Relaxed structures from a DFT study of C2H2 adsorbed on Al-terminated Al3Ta(110)

They can include metastable forms and reference structures, such as a clean host or a free molecule. Learned potentials proposed many of the starting structures, and made any amorphous part.

A slab (Al66C2H2Ta18), relaxed in rev-vdW-DF2 with the first 48 atoms held:
88
Lattice="10.8783 0 0 -2.7196 12.8247 0 0 0 25" pbc="T T F"
Al 1.36 2.138 6
Al 4.079 2.138 6
Al 6.799 2.138 6
Al 9.518 2.138 6
Al -1.36 6.412 6
Al 1.36 6.412 6
Al 4.079 6.412 6
Al 6.799 6.412 6
Al -1.36 10.687 6
Al 1.36 10.687 6
Al 4.079 10.687 6
Al 6.799 10.687 6
Al 0 0 7.36
Ta 2.72 0 7.36
Al 5.439 0 7.36
Ta 8.159 0 7.36
Ta 0 4.275 7.36
Al 2.72 4.275 7.36
Ta 5.439 4.275 7.36
Al 8.159 4.275 7.36
Al 0 8.55 7.36
Ta 2.72 8.55 7.36
Al 5.439 8.55 7.36
Ta 8.159 8.55 7.36
Al 1.36 2.138 8.72
Al 4.079 2.138 8.72
Al 6.799 2.138 8.72
Al 9.518 2.138 8.72
Al -1.36 6.412 8.72
Al 1.36 6.412 8.72
Al 4.079 6.412 8.72
Al 6.799 6.412 8.72
Al -1.36 10.687 8.72
Al 1.36 10.687 8.72
Al 4.079 10.687 8.72
Al 6.799 10.687 8.72
Ta 0 0 10.079
Al 2.72 0 10.079
Ta 5.439 0 10.079
Al 8.159 0 10.079
Al 0 4.275 10.079
Ta 2.72 4.275 10.079
Al 5.439 4.275 10.079
Ta 8.159 4.275 10.079
Ta 0 8.55 10.079
Al 2.72 8.55 10.079
Ta 5.439 8.55 10.079
Al 8.159 8.55 10.079
Al 1.356 2.133 11.412
Al 4.074 2.141 11.415
Al 6.801 2.137 11.4
Al 9.518 2.13 11.411
Al -1.353 6.406 11.405
Al 1.361 6.404 11.409
Al 4.076 6.406 11.404
Al 6.805 6.407 11.404
Al -1.37 10.682 11.411
Al 1.362 10.684 11.409
Al 4.086 10.699 11.442
Al 6.787 10.695 11.483
Ta 2.708 0.007 12.78
Ta -0.003 4.266 12.787
Ta 5.434 4.301 12.789
Ta 2.725 8.544 12.775
Ta 8.186 8.518 12.76
Ta 8.12 0.019 12.876
Al 5.466 8.512 12.906
Al 5.4 0.025 12.989
Al 2.713 4.274 13.005
Al 8.159 4.294 12.988
Al 0.016 8.539 12.995
Al 8.142 12.772 13.043
Al 1.354 2.133 14.047
Al 6.761 2.205 14.019
Al 9.508 2.158 14.046
Al -1.344 6.407 14.042
Al 1.367 6.412 14.046
Al 6.816 6.417 14.048
Al -1.311 10.659 14.047
Al 1.35 10.684 14.046
Al 4.062 2.151 14.058
Al 4.07 6.42 14.051
Al 4.037 10.568 14.104
Al 6.938 10.512 14.184
C 5.051 12.21 15.034
C 5.565 10.993 15.528
H 4.453 12.812 15.742
H 5.417 10.691 16.576

A slab (Al66C2H2Ta18), relaxed in rev-vdW-DF2 with the first 48 atoms held:
88
Lattice="10.8783 0 0 -2.7196 12.8247 0 0 0 25" pbc="T T F"
Al 1.36 2.138 6
Al 4.079 2.138 6
Al 6.799 2.138 6
Al 9.518 2.138 6
Al -1.36 6.412 6
Al 1.36 6.412 6
Al 4.079 6.412 6
Al 6.799 6.412 6
Al -1.36 10.687 6
Al 1.36 10.687 6
Al 4.079 10.687 6
Al 6.799 10.687 6
Al 0 0 7.36
Ta 2.72 0 7.36
Al 5.439 0 7.36
Ta 8.159 0 7.36
Ta 0 4.275 7.36
Al 2.72 4.275 7.36
Ta 5.439 4.275 7.36
Al 8.159 4.275 7.36
Al 0 8.55 7.36
Ta 2.72 8.55 7.36
Al 5.439 8.55 7.36
Ta 8.159 8.55 7.36
Al 1.36 2.138 8.72
Al 4.079 2.138 8.72
Al 6.799 2.138 8.72
Al 9.518 2.138 8.72
Al -1.36 6.412 8.72
Al 1.36 6.412 8.72
Al 4.079 6.412 8.72
Al 6.799 6.412 8.72
Al -1.36 10.687 8.72
Al 1.36 10.687 8.72
Al 4.079 10.687 8.72
Al 6.799 10.687 8.72
Ta 0 0 10.079
Al 2.72 0 10.079
Ta 5.439 0 10.079
Al 8.159 0 10.079
Al 0 4.275 10.079
Ta 2.72 4.275 10.079
Al 5.439 4.275 10.079
Ta 8.159 4.275 10.079
Ta 0 8.55 10.079
Al 2.72 8.55 10.079
Ta 5.439 8.55 10.079
Al 8.159 8.55 10.079
Al 1.354 2.137 11.42
Al 4.085 2.14 11.403
Al 9.512 2.126 11.403
Al -1.358 6.422 11.409
Al 1.35 6.413 11.413
Al 4.064 6.42 11.407
Al 6.792 6.42 11.407
Al -1.36 10.686 11.412
Al 1.357 10.684 11.399
Al 4.072 10.693 11.418
Al 6.801 10.679 11.422
Al 6.82 2.153 11.461
Ta -0.035 4.274 12.778
Ta 5.399 4.286 12.785
Ta 8.16 8.538 12.785
Ta 2.718 8.561 12.786
Ta 0.013 12.82 12.791
Al 8.15 4.349 12.888
Ta 5.464 12.785 12.858
Al 5.417 0.081 12.952
Al 2.666 4.311 12.993
Al -0.003 8.549 13.01
Al 5.448 8.499 12.961
Al -2.693 12.797 12.989
Al 3.937 2.194 14.032
Al 9.504 2.167 14.008
Al 4.126 10.579 14.049
Al 1.361 10.697 14.032
Al 1.304 2.134 14.071
Al 1.339 6.421 14.058
Al 4.051 6.417 14.057
Al 6.779 6.415 14.072
Al 9.509 6.415 14.065
Al 6.824 10.646 14.069
Al -1.351 10.672 14.062
Al 6.638 2.518 14.271
C 6.705 0.493 14.574
C 8.002 1.121 14.907
H 3.49 12.789 15.402
H 8.402 0.826 15.887

A slab (Al66C2H2Ta18), relaxed in rev-vdW-DF2 with the first 48 atoms held:
88
Lattice="10.8783 0 0 -2.7196 12.8247 0 0 0 25" pbc="T T F"
Al 1.36 2.138 6
Al 4.079 2.138 6
Al 6.799 2.138 6
Al 9.518 2.138 6
Al -1.36 6.412 6
Al 1.36 6.412 6
Al 4.079 6.412 6
Al 6.799 6.412 6
Al -1.36 10.687 6
Al 1.36 10.687 6
Al 4.079 10.687 6
Al 6.799 10.687 6
Al 0 0 7.36
Ta 2.72 0 7.36
Al 5.439 0 7.36
Ta 8.159 0 7.36
Ta 0 4.275 7.36
Al 2.72 4.275 7.36
Ta 5.439 4.275 7.36
Al 8.159 4.275 7.36
Al 0 8.55 7.36
Ta 2.72 8.55 7.36
Al 5.439 8.55 7.36
Ta 8.159 8.55 7.36
Al 1.36 2.138 8.72
Al 4.079 2.138 8.72
Al 6.799 2.138 8.72
Al 9.518 2.138 8.72
Al -1.36 6.412 8.72
Al 1.36 6.412 8.72
Al 4.079 6.412 8.72
Al 6.799 6.412 8.72
Al -1.36 10.687 8.72
Al 1.36 10.687 8.72
Al 4.079 10.687 8.72
Al 6.799 10.687 8.72
Ta 0 0 10.079
Al 2.72 0 10.079
Ta 5.439 0 10.079
Al 8.159 0 10.079
Al 0 4.275 10.079
Ta 2.72 4.275 10.079
Al 5.439 4.275 10.079
Ta 8.159 4.275 10.079
Ta 0 8.55 10.079
Al 2.72 8.55 10.079
Ta 5.439 8.55 10.079
Al 8.159 8.55 10.079
Al 1.359 2.138 11.408
Al 4.08 2.137 11.41
Al 6.805 2.13 11.415
Al 9.512 2.128 11.415
Al -1.357 6.404 11.408
Al 1.356 6.402 11.409
Al 4.077 6.409 11.409
Al 6.799 6.41 11.409
Al -1.363 10.681 11.391
Al 1.362 10.682 11.39
Al 4.083 10.702 11.462
Al 6.795 10.704 11.462
Ta 2.72 0.009 12.78
Ta -0.003 4.267 12.783
Ta 5.439 4.276 12.789
Ta 2.7 8.538 12.772
Ta 8.173 8.538 12.772
Ta 5.438 12.822 12.89
Al 0.016 0.001 12.954
Al 5.422 0.001 12.952
Al 2.718 4.278 13.003
Al 8.157 4.288 12.991
Al -0.002 8.528 12.989
Al 5.437 8.572 12.983
Al 9.525 2.161 14.05
Al 1.358 6.41 14.045
Al 4.076 6.415 14.05
Al 6.795 6.414 14.05
Al 9.518 6.409 14.046
Al -1.303 10.668 14.015
Al 1.298 10.668 14.015
Al 1.361 2.144 14.051
Al 4.073 2.145 14.05
Al 6.792 2.162 14.051
Al 3.914 10.542 14.158
Al 6.961 10.546 14.159
C 4.738 11.934 15.24
C 6.132 11.937 15.241
H 4.179 12.658 15.858
H 6.687 12.662 15.86
